Relaxed structures: P-4m2 Ga2AsP(100) [zincblende (110)] on I-42m Cu2WS4(001)

4 cells of Ga2AsP(100) on 3 of Cu2WS4(001), with [010] along [110]; the film is strained by +2.9% and −2.4% in the plane and −0.5% along its normal. The learned potential PET-MAD placed the film on the substrate, for up to three pairs of terminations. DFT then relaxed up to 6 Å on each side of the interface, with the rest of the substrate held and the rest of the film rigid, and the same atoms of each slab alone.

The interface (24 As, 24 Cu, 48 Ga, 24 P, 48 S and 12 W atoms), relaxed in r2SCAN+rVV10:
180
Lattice="5.3975 5.3975 0 -10.7949 5.3975 0 0 0 56" pbc="T T F"
S 1.407 1.408 7.062
S -6.807 3.987 7.062
S -1.409 3.987 7.062
S 3.988 3.987 7.062
S -3.991 6.806 7.062
S 1.407 6.806 7.062
W -2.7 2.698 8.349
W 2.698 2.698 8.349
W -2.7 8.096 8.349
Cu 0 2.694 8.365
Cu -8.098 5.398 8.361
Cu -2.701 5.398 8.361
Cu 2.697 5.398 8.361
Cu -5.397 8.092 8.365
Cu 0 8.092 8.365
S -1.416 1.41 9.648
S -3.988 3.984 9.648
S 1.409 3.984 9.648
S -6.813 6.808 9.648
S -1.416 6.808 9.648
S -3.988 9.381 9.648
S 1.288 1.288 12.18
S -6.685 4.109 12.18
S -1.288 4.109 12.18
S 4.109 4.109 12.18
S -4.109 6.686 12.18
S 1.288 6.686 12.18
W 0 0 13.469
Cu -5.397 2.699 13.469
Cu 0 2.699 13.469
Cu -8.096 5.397 13.469
W -5.397 5.397 13.469
Cu -2.699 5.397 13.469
W 0 5.397 13.469
Cu 2.699 5.398 13.469
Cu -5.397 8.096 13.469
S -1.288 1.288 14.757
S -4.109 4.109 14.757
S 1.288 4.109 14.757
S -6.685 6.686 14.757
S -1.288 6.686 14.757
S -4.109 9.507 14.757
S 1.411 1.411 17.232
S -6.808 3.987 17.232
S -1.411 3.987 17.232
S 3.987 3.987 17.232
S -3.987 6.808 17.232
S 1.411 6.808 17.232
Cu -5.397 2.699 18.521
W -2.699 2.699 18.521
Cu 0 2.699 18.521
W 2.699 2.699 18.521
Cu -8.096 5.397 18.521
Cu -2.699 5.397 18.521
Cu 2.699 5.398 18.521
Cu -5.397 8.096 18.521
W -2.699 8.096 18.521
S -1.411 1.411 19.809
S -3.987 3.987 19.809
S 1.411 3.987 19.809
S -6.808 6.808 19.809
S -1.411 6.808 19.809
S -3.987 9.384 19.809
S -9.466 6.656 22.136
S -6.658 9.465 22.136
S -1.411 4.21 22.277
S 1.186 6.807 22.277
S -6.649 4.09 22.474
S -4.092 6.648 22.474
Cu -0.009 2.716 23.311
Cu 2.68 5.405 23.312
W -0.038 0.036 23.413
W 0.006 5.39 23.534
Cu -8.132 5.448 23.587
Cu -5.451 8.13 23.587
Cu -5.379 2.692 23.831
W -5.423 5.421 23.773
Cu -2.694 5.376 23.83
S -1.355 1.353 24.599
S 1.376 4.019 24.6
S -6.834 6.832 24.85
S -4.222 9.618 24.865
S -4.143 4.141 25.101
S -1.133 6.529 25.125
P -0.466 3.156 27.247
P 2.238 5.86 27.247
P -7.112 4.366 27.281
P -4.37 7.109 27.281
Ga -6.592 6.588 27.644
Ga 0.004 5.39 27.652
Ga -3.946 9.341 27.678
Ga -2.647 2.643 27.777
Ga 0.454 2.257 29.233
Ga 3.136 4.939 29.233
As -7.926 7.921 29.197
As -5.252 10.645 29.238
Ga -6.313 3.586 29.33
As -3.916 3.912 29.346
Ga -3.59 6.309 29.33
As -1.196 6.589 29.344
P -0.487 3.183 31.235
P 2.209 5.879 31.235
Ga -6.911 6.906 31.216
Ga -4.211 9.604 31.226
Ga -2.827 2.822 31.258
P -7.27 4.565 31.264
Ga -0.125 5.518 31.259
P -4.571 7.265 31.264
Ga 0.457 2.23 33.187
Ga -6.29 3.579 33.187
As -3.886 3.878 33.187
Ga 3.156 4.928 33.187
Ga -3.591 6.278 33.187
As -1.187 6.576 33.187
As -7.934 7.926 33.187
As -5.236 10.624 33.187
Ga -2.842 2.855 35.133
P -0.504 3.211 35.132
P -7.251 4.56 35.132
Ga -0.143 5.553 35.133
P 2.195 5.909 35.132
Ga -6.89 6.903 35.133
P -4.552 7.259 35.132
Ga -4.191 9.601 35.133
Ga 0.457 2.23 37.078
Ga -6.29 3.579 37.078
As -3.886 3.878 37.079
Ga 3.156 4.928 37.078
Ga -3.591 6.278 37.078
As -1.187 6.576 37.079
As -7.934 7.926 37.079
As -5.236 10.624 37.079
Ga -2.842 2.855 39.024
P -0.504 3.211 39.023
P -7.251 4.56 39.023
Ga -0.143 5.553 39.024
P 2.195 5.909 39.023
Ga -6.89 6.903 39.024
P -4.552 7.259 39.023
Ga -4.191 9.601 39.024
Ga 0.457 2.23 40.969
Ga -6.29 3.579 40.969
As -3.886 3.878 40.97
Ga 3.156 4.928 40.969
Ga -3.591 6.278 40.969
As -1.187 6.576 40.97
As -7.934 7.926 40.97
As -5.236 10.624 40.97
Ga -2.842 2.855 42.916
P -0.504 3.211 42.914
P -7.251 4.56 42.914
Ga -0.143 5.553 42.916
P 2.195 5.909 42.914
Ga -6.89 6.903 42.916
P -4.552 7.259 42.914
Ga -4.191 9.601 42.916
Ga 0.481 2.228 44.832
Ga -6.266 3.577 44.832
Ga 3.179 4.927 44.832
Ga -3.567 6.276 44.832
As -3.853 3.863 44.886
As -1.155 6.561 44.886
As -7.902 7.911 44.886
As -5.203 10.61 44.886
P -0.509 3.215 46.771
P -7.255 4.564 46.771
P 2.19 5.914 46.771
P -4.557 7.263 46.771
Ga -2.846 2.856 46.914
Ga -0.148 5.555 46.914
Ga -6.895 6.904 46.914
Ga -4.196 9.603 46.914
Ga 0.759 1.946 48.269
Ga -5.987 3.296 48.269
Ga 3.458 4.645 48.269
Ga -3.289 5.994 48.269
As -3.774 3.78 49.012
As -1.075 6.479 49.012
As -7.822 7.828 49.012
As -5.123 10.527 49.012

The strained slab of P-4m2 Ga2AsP(100) [zincblende (110)] alone (24 As, 48 Ga and 24 P atoms), relaxed in r2SCAN+rVV10:
96
Lattice="5.3975 5.3975 0 -10.7949 5.3975 0 0 0 35.84" pbc="T T F"
P -0.422 3.109 7.021
P -7.166 4.459 7.02
P 2.278 5.808 7.02
P -4.468 7.159 7.022
Ga -2.599 2.588 7.574
Ga 0.1 5.286 7.574
Ga -6.645 6.637 7.574
Ga -3.947 9.336 7.574
Ga 0.437 2.253 9.064
Ga -6.31 3.602 9.064
As -3.908 3.898 9.104
Ga 3.137 4.952 9.063
Ga -3.612 6.301 9.065
As -1.208 6.596 9.103
As -7.956 7.947 9.103
As -5.255 10.646 9.103
Ga -2.857 2.849 11.062
P -0.515 3.205 11.052
P -7.262 4.554 11.051
Ga -0.158 5.548 11.063
P 2.184 5.902 11.052
Ga -6.906 6.898 11.062
P -4.564 7.254 11.052
Ga -4.207 9.597 11.062
Ga 0.442 2.242 12.995
Ga -6.305 3.591 12.995
As -3.902 3.89 12.996
Ga 3.14 4.941 12.995
Ga -3.606 6.29 12.995
As -1.203 6.589 12.996
As -7.95 7.938 12.996
As -5.251 10.637 12.996
Ga -2.857 2.867 14.941
P -0.52 3.223 14.94
P -7.266 4.572 14.94
Ga -0.159 5.566 14.941
P 2.179 5.922 14.94
Ga -6.905 6.915 14.941
P -4.568 7.271 14.94
Ga -4.207 9.614 14.941
Ga 0.442 2.242 16.886
Ga -6.305 3.591 16.886
As -3.902 3.89 16.887
Ga 3.14 4.941 16.886
Ga -3.606 6.29 16.886
As -1.203 6.589 16.887
As -7.95 7.938 16.887
As -5.251 10.637 16.887
Ga -2.857 2.867 18.833
P -0.52 3.223 18.831
P -7.266 4.572 18.831
Ga -0.159 5.566 18.833
P 2.179 5.922 18.831
Ga -6.905 6.915 18.833
P -4.568 7.271 18.831
Ga -4.207 9.614 18.833
Ga 0.442 2.242 20.777
Ga -6.305 3.591 20.777
As -3.902 3.89 20.778
Ga 3.14 4.941 20.777
Ga -3.606 6.29 20.777
As -1.203 6.589 20.778
As -7.95 7.938 20.778
As -5.251 10.637 20.778
Ga -2.857 2.867 22.724
P -0.52 3.223 22.723
P -7.266 4.572 22.723
Ga -0.159 5.566 22.724
P 2.179 5.922 22.723
Ga -6.905 6.915 22.724
P -4.568 7.271 22.723
Ga -4.207 9.614 22.724
Ga 0.465 2.24 24.64
Ga -6.282 3.59 24.64
Ga 3.164 4.939 24.64
Ga -3.583 6.288 24.64
As -3.869 3.875 24.695
As -1.17 6.574 24.695
As -7.917 7.923 24.695
As -5.219 10.622 24.695
P -0.524 3.228 26.58
P -7.271 4.577 26.58
P 2.174 5.926 26.58
P -4.572 7.276 26.58
Ga -2.862 2.869 26.722
Ga -0.163 5.568 26.722
Ga -6.91 6.917 26.722
Ga -4.212 9.616 26.722
Ga 0.744 1.959 28.078
Ga -6.003 3.308 28.078
Ga 3.443 4.658 28.078
Ga -3.304 6.007 28.078
As -3.79 3.792 28.82
As -1.091 6.491 28.82
As -7.838 7.841 28.82
As -5.139 10.539 28.82

The interface (24 As, 24 Cu, 48 Ga, 24 P, 48 S and 12 W atoms), relaxed in r2SCAN+rVV10:
180
Lattice="5.3975 5.3975 0 -10.7949 5.3975 0 0 0 56" pbc="T T F"
S 1.407 1.408 6.951
S -6.807 3.987 6.951
S -1.409 3.987 6.951
S 3.988 3.987 6.951
S -3.991 6.806 6.951
S 1.407 6.806 6.951
W -2.7 2.698 8.238
W 2.698 2.698 8.238
W -2.7 8.096 8.238
Cu 0 2.694 8.254
Cu -8.098 5.398 8.25
Cu -2.701 5.398 8.25
Cu 2.697 5.398 8.25
Cu -5.397 8.092 8.254
Cu 0 8.092 8.254
S -1.416 1.41 9.537
S -3.988 3.984 9.537
S 1.409 3.984 9.537
S -6.813 6.808 9.537
S -1.416 6.808 9.537
S -3.988 9.381 9.537
S 1.288 1.288 12.069
S -6.685 4.109 12.069
S -1.288 4.109 12.069
S 4.109 4.109 12.069
S -4.109 6.686 12.069
S 1.288 6.686 12.069
W 0 0 13.357
Cu -5.397 2.699 13.357
Cu 0 2.699 13.357
Cu -8.096 5.397 13.357
W -5.397 5.397 13.357
Cu -2.699 5.397 13.357
W 0 5.397 13.357
Cu 2.699 5.398 13.357
Cu -5.397 8.096 13.357
S -1.288 1.288 14.646
S -4.109 4.109 14.646
S 1.288 4.109 14.646
S -6.685 6.686 14.646
S -1.288 6.686 14.646
S -4.109 9.507 14.646
S 1.411 1.411 17.121
S -6.808 3.987 17.121
S -1.411 3.987 17.121
S 3.987 3.987 17.121
S -3.987 6.808 17.121
S 1.411 6.808 17.121
Cu -5.397 2.699 18.41
W -2.699 2.699 18.41
Cu 0 2.699 18.41
W 2.699 2.699 18.41
Cu -8.096 5.397 18.41
Cu -2.699 5.397 18.41
Cu 2.699 5.398 18.41
Cu -5.397 8.096 18.41
W -2.699 8.096 18.41
S -1.411 1.411 19.698
S -3.987 3.987 19.698
S 1.411 3.987 19.698
S -6.808 6.808 19.698
S -1.411 6.808 19.698
S -3.987 9.384 19.698
S -1.333 4.16 22.096
S -9.412 6.607 22.128
S 1.252 6.745 22.096
S -6.593 9.427 22.129
S -6.677 4.109 22.303
S -4.093 6.692 22.303
Cu 0.018 2.69 23.235
Cu 2.723 5.395 23.235
W -10.785 5.402 23.41
W 0.035 5.378 23.375
Cu -5.361 2.68 23.549
Cu -2.665 5.376 23.549
Cu -8.085 5.4 23.6
W -5.374 5.389 23.581
Cu -5.385 8.101 23.599
S -1.343 1.359 24.526
S 1.383 4.031 24.517
S -4.066 4.082 24.831
S -1.162 6.575 24.844
S -6.68 6.696 24.877
S -4.187 9.6 24.888
As 0.082 2.641 27.339
As -6.662 3.946 27.33
As 2.781 5.342 27.339
As -3.921 6.687 27.33
Ga -6.169 6.193 27.97
Ga -3.504 8.927 28.02
Ga -2.133 2.159 28.078
Ga 0.554 4.868 28.051
Ga 1.026 1.71 29.418
Ga -5.739 3.055 29.418
Ga 3.713 4.398 29.418
Ga -3.029 5.765 29.418
P -7.428 7.455 29.502
P -4.751 10.174 29.537
P -3.402 3.428 29.55
P -0.695 6.119 29.558
As 0.01 2.717 31.432
As -6.743 4.071 31.432
As 2.706 5.413 31.432
As -4.046 6.768 31.431
Ga -2.405 2.431 31.485
Ga 0.295 5.127 31.49
Ga -6.459 6.485 31.469
Ga -3.758 9.18 31.479
Ga 1.027 1.704 33.405
Ga -5.72 3.053 33.405
P -3.382 3.409 33.404
Ga 3.725 4.402 33.405
Ga -3.021 5.752 33.405
P -0.684 6.108 33.404
P -7.431 7.457 33.404
P -4.732 10.156 33.404
Ga -2.421 2.428 35.35
Ga 0.278 5.127 35.35
Ga -6.469 6.476 35.35
Ga -3.771 9.175 35.35
As -0.018 2.727 35.351
As -6.765 4.076 35.351
As 2.681 5.425 35.351
As -4.066 6.775 35.351
Ga 1.027 1.704 37.296
Ga -5.72 3.053 37.296
P -3.382 3.409 37.295
Ga 3.725 4.402 37.296
Ga -3.021 5.752 37.296
P -0.684 6.108 37.295
P -7.431 7.457 37.295
P -4.732 10.156 37.295
Ga -2.421 2.428 39.241
As -0.018 2.727 39.242
As -6.765 4.076 39.242
Ga 0.278 5.127 39.241
As 2.681 5.425 39.242
Ga -6.469 6.476 39.241
As -4.066 6.775 39.242
Ga -3.771 9.175 39.241
Ga 1.027 1.704 41.187
Ga -5.72 3.053 41.187
P -3.382 3.409 41.186
Ga 3.725 4.402 41.187
Ga -3.021 5.752 41.187
P -0.684 6.108 41.186
P -7.431 7.457 41.186
P -4.732 10.156 41.186
Ga -2.421 2.428 43.132
As -0.018 2.727 43.133
As -6.765 4.076 43.133
Ga 0.278 5.127 43.132
As 2.681 5.425 43.133
Ga -6.469 6.476 43.132
As -4.066 6.775 43.133
Ga -3.771 9.175 43.132
Ga 1.026 1.687 45.067
Ga -5.721 3.036 45.067
P -3.378 3.39 45.076
Ga 3.725 4.385 45.067
Ga -3.022 5.735 45.067
P -0.679 6.089 45.076
P -7.426 7.438 45.076
P -4.727 10.137 45.076
As -0.024 2.736 47.026
As -6.771 4.085 47.026
As 2.675 5.434 47.026
As -4.072 6.784 47.026
Ga -2.426 2.439 47.064
Ga 0.273 5.138 47.064
Ga -6.474 6.487 47.064
Ga -3.775 9.186 47.064
Ga 1.286 1.425 48.554
Ga -5.461 2.775 48.554
Ga 3.985 4.124 48.554
Ga -2.762 5.473 48.554
P -3.283 3.296 49.107
P -0.584 5.995 49.107
P -7.331 7.344 49.107
P -4.632 10.043 49.107

The strained slab of P-4m2 Ga2AsP(100) [zincblende (110)] alone (24 As, 48 Ga and 24 P atoms), relaxed in r2SCAN+rVV10:
96
Lattice="5.3975 5.3975 0 -10.7949 5.3975 0 0 0 35.84" pbc="T T F"
As 0.095 2.629 7.016
As -6.652 3.979 7.015
As 2.794 5.328 7.015
As -3.953 6.678 7.015
Ga -2.115 2.14 7.773
Ga 0.585 4.839 7.772
Ga -6.163 6.188 7.772
Ga -3.464 8.888 7.772
Ga 1.022 1.704 9.112
Ga -5.725 3.054 9.112
Ga 3.72 4.403 9.112
Ga -3.026 5.753 9.112
P -3.387 3.415 9.253
P -0.688 6.113 9.253
P -7.435 7.463 9.253
P -4.736 10.161 9.253
As 0.012 2.714 11.138
As -6.735 4.064 11.138
As 2.711 5.413 11.138
As -4.036 6.762 11.138
Ga -2.403 2.429 11.2
Ga 0.296 5.128 11.2
Ga -6.451 6.478 11.199
Ga -3.752 9.177 11.199
Ga 1.029 1.702 13.118
Ga -5.718 3.052 13.118
P -3.38 3.408 13.116
Ga 3.728 4.401 13.118
Ga -3.019 5.75 13.118
P -0.681 6.106 13.116
P -7.428 7.456 13.116
P -4.729 10.155 13.116
Ga -2.419 2.427 15.062
As -0.015 2.725 15.063
As -6.762 4.075 15.063
Ga 0.28 5.125 15.062
As 2.683 5.424 15.063
Ga -6.467 6.475 15.062
As -4.064 6.773 15.063
Ga -3.768 9.174 15.062
Ga 1.029 1.702 17.009
Ga -5.718 3.052 17.009
P -3.38 3.408 17.008
Ga 3.728 4.401 17.009
Ga -3.019 5.75 17.009
P -0.681 6.106 17.008
P -7.428 7.456 17.008
P -4.729 10.155 17.008
Ga -2.419 2.427 18.954
As -0.015 2.725 18.954
As -6.762 4.075 18.954
Ga 0.28 5.125 18.954
As 2.683 5.424 18.954
Ga -6.467 6.475 18.954
As -4.064 6.773 18.954
Ga -3.768 9.174 18.954
Ga 1.029 1.702 20.9
Ga -5.718 3.052 20.9
P -3.38 3.408 20.899
Ga 3.728 4.401 20.9
Ga -3.019 5.75 20.9
P -0.681 6.106 20.899
P -7.428 7.456 20.899
P -4.729 10.155 20.899
Ga -2.419 2.427 22.845
As -0.015 2.725 22.846
As -6.762 4.075 22.846
Ga 0.28 5.125 22.845
As 2.683 5.424 22.846
Ga -6.467 6.475 22.845
As -4.064 6.773 22.846
Ga -3.768 9.174 22.845
Ga 1.028 1.685 24.78
Ga -5.718 3.035 24.78
P -3.375 3.389 24.789
Ga 3.727 4.384 24.78
Ga -3.02 5.734 24.78
P -0.676 6.088 24.789
P -7.423 7.437 24.789
P -4.724 10.136 24.789
As -0.021 2.734 26.738
As -6.768 4.084 26.738
As 2.678 5.433 26.738
As -4.069 6.782 26.738
Ga -2.423 2.438 26.777
Ga 0.276 5.136 26.777
Ga -6.471 6.486 26.777
Ga -3.773 9.184 26.777
Ga 1.288 1.424 28.267
Ga -5.458 2.774 28.267
Ga 3.987 4.123 28.267
Ga -2.76 5.472 28.267
P -3.28 3.295 28.82
P -0.582 5.993 28.82
P -7.328 7.343 28.82
P -4.63 10.041 28.82
